Relaxed structures: P6322 Ni3N(0001) on Fm-3m Au(111)

3 cells of Ni3N(0001) on 7 of Au(111), with [1-100] along [2-31]; the film is strained by −2.8% and −2.8% in the plane and +3.7% along its normal. The learned potential PET-MAD placed the film on the substrate, for up to three pairs of terminations. DFT then relaxed up to 6 Å on each side of the interface, with the rest of the substrate held and the rest of the film rigid, and the same atoms of each slab alone.

The interface (35 Au, 18 N and 54 Ni atoms), relaxed in r2SCAN+rVV10:
107
Lattice="-1.4537 7.5535 0 -5.8147 -5.0357 0 0 0 38.4" pbc="T T F"
Au -5.813 -3.36 7.372
Au -4.359 -0.842 7.372
Au -1.452 -0.842 7.372
Au -5.813 1.676 7.372
Au -2.906 1.676 7.372
Au -4.359 4.194 7.372
Au -1.452 4.194 7.372
Au -4.361 -2.522 9.8
Au -5.814 -0.004 9.8
Au -2.907 -0.004 9.8
Au -4.361 2.514 9.8
Au -1.454 2.514 9.8
Au -2.907 5.032 9.8
Au -1.453 7.55 9.8
Au -5.815 -1.679 12.171
Au -2.907 -1.679 12.171
Au -4.361 0.839 12.171
Au -1.454 0.839 12.171
Au -5.815 3.357 12.171
Au -2.907 3.357 12.171
Au -1.454 5.875 12.171
Au -5.819 -3.359 14.547
Au -4.348 -0.841 14.54
Au -1.446 -0.842 14.528
Au -5.815 1.667 14.525
Au -2.898 1.681 14.527
Au -4.354 4.189 14.535
Au -1.448 4.203 14.538
Au -4.363 -2.555 16.888
Au -5.755 -0.06 16.933
Au -2.802 0.022 16.907
Au -4.416 2.44 16.888
Au -7.252 2.497 16.927
Au -1.495 2.617 16.92
Au -2.949 5.048 16.932
Ni -4.855 -4.057 19.123
Ni -2.964 -2.317 19.131
Ni -5.455 -1.556 19.108
Ni -1.14 -0.723 19.126
Ni -5.853 1.125 19.169
Ni -1.462 1.696 19.238
Ni -1.924 4.267 19.151
Ni -3.607 0.134 19.265
Ni -3.886 2.786 19.286
N -4.428 -2.631 20.147
N -1.525 5.749 20.108
N -2.976 1.539 20.192
Ni -5.886 -2.906 21.309
Ni -3.933 -1.259 21.326
Ni -6.365 -0.412 21.275
Ni -2.03 0.387 21.337
Ni -4.452 1.316 21.35
Ni -6.853 2.117 21.276
Ni -2.441 2.943 21.345
Ni -4.938 3.786 21.327
Ni -2.982 5.466 21.271
N -4.923 -0.128 22.393
N -0.55 0.711 22.388
N -3.459 4.074 22.388
Ni -4.896 -4.064 23.485
Ni -2.966 -2.337 23.487
Ni -5.428 -1.536 23.484
Ni -1.061 -0.698 23.48
Ni -3.45 0.133 23.493
Ni -5.88 1.02 23.485
Ni -1.512 1.851 23.492
Ni -3.967 2.67 23.493
Ni -1.986 4.334 23.482
N -4.43 -2.645 24.574
N -2.976 1.551 24.574
N -1.523 5.748 24.574
Ni -5.9 -2.903 25.672
Ni -3.921 -1.243 25.671
Ni -6.379 -0.43 25.673
Ni -2.018 0.41 25.673
Ni -4.446 1.293 25.672
Ni -6.828 2.114 25.671
Ni -2.467 2.953 25.671
Ni -4.925 3.767 25.673
Ni -2.993 5.489 25.672
N -4.915 -0.127 26.761
N -0.554 0.712 26.761
N -3.462 4.069 26.761
Ni -4.89 -4.058 27.843
Ni -2.975 -2.334 27.841
Ni -5.424 -1.539 27.845
Ni -1.063 -0.699 27.845
Ni -3.437 0.139 27.843
Ni -5.883 1.023 27.841
Ni -1.522 1.862 27.841
Ni -3.97 2.658 27.845
Ni -1.983 4.335 27.843
N -4.429 -2.645 28.962
N -2.976 1.552 28.962
N -1.522 5.748 28.962
Ni -5.917 -2.937 30.042
Ni -3.934 -1.216 30.048
Ni -6.344 -0.432 30.047
Ni -1.983 0.407 30.047
Ni -4.464 1.26 30.042
Ni -6.842 2.141 30.048
Ni -2.481 2.98 30.048
Ni -4.891 3.765 30.047
Ni -3.01 5.456 30.042
N -4.914 -0.13 31.008
N -0.553 0.709 31.008
N -3.46 4.066 31.008

The strained slab of P6322 Ni3N(0001) alone (18 N and 54 Ni atoms), relaxed in r2SCAN+rVV10:
72
Lattice="-1.4537 7.5535 0 -5.8147 -5.0357 0 0 0 25.6" pbc="T T F"
Ni -4.932 -4.117 6.911
Ni -2.91 -2.353 6.908
Ni -5.45 -1.485 6.906
Ni -1.089 -0.646 6.906
Ni -3.478 0.079 6.911
Ni -5.817 1.004 6.908
Ni -1.456 1.843 6.908
Ni -3.996 2.712 6.906
Ni -2.025 4.276 6.911
N -4.43 -2.649 7.781
N -2.977 1.547 7.781
N -1.523 5.743 7.781
Ni -5.888 -2.901 9.012
Ni -3.919 -1.262 9.013
Ni -6.389 -0.43 9.011
Ni -2.028 0.41 9.011
Ni -4.434 1.295 9.012
Ni -6.826 2.095 9.013
Ni -2.465 2.934 9.013
Ni -4.935 3.767 9.011
Ni -2.98 5.492 9.012
N -4.914 -0.132 10.067
N -0.553 0.707 10.067
N -3.46 4.065 10.067
Ni -4.898 -4.065 11.174
Ni -2.968 -2.347 11.175
Ni -5.423 -1.536 11.174
Ni -1.062 -0.697 11.174
Ni -3.444 0.131 11.174
Ni -5.876 1.01 11.175
Ni -1.515 1.849 11.175
Ni -3.969 2.66 11.174
Ni -1.99 4.328 11.174
N -4.429 -2.649 12.259
N -2.976 1.548 12.259
N -1.522 5.744 12.259
Ni -5.899 -2.907 13.357
Ni -3.92 -1.247 13.355
Ni -6.378 -0.433 13.358
Ni -2.017 0.406 13.358
Ni -4.446 1.289 13.357
Ni -6.827 2.11 13.355
Ni -2.466 2.949 13.355
Ni -4.925 3.763 13.358
Ni -2.992 5.486 13.357
N -4.915 -0.131 14.446
N -0.554 0.708 14.446
N -3.461 4.065 14.446
Ni -4.889 -4.061 15.527
Ni -2.975 -2.338 15.526
Ni -5.423 -1.542 15.53
Ni -1.062 -0.703 15.53
Ni -3.436 0.135 15.527
Ni -5.882 1.019 15.526
Ni -1.521 1.858 15.526
Ni -3.97 2.654 15.53
Ni -1.982 4.331 15.527
N -4.429 -2.648 16.647
N -2.975 1.548 16.647
N -1.521 5.744 16.647
Ni -5.917 -2.941 17.727
Ni -3.934 -1.22 17.733
Ni -6.344 -0.436 17.732
Ni -1.983 0.404 17.732
Ni -4.463 1.256 17.727
Ni -6.841 2.137 17.733
Ni -2.48 2.977 17.733
Ni -4.89 3.761 17.732
Ni -3.009 5.452 17.727
N -4.913 -0.134 18.693
N -0.552 0.705 18.693
N -3.46 4.062 18.693
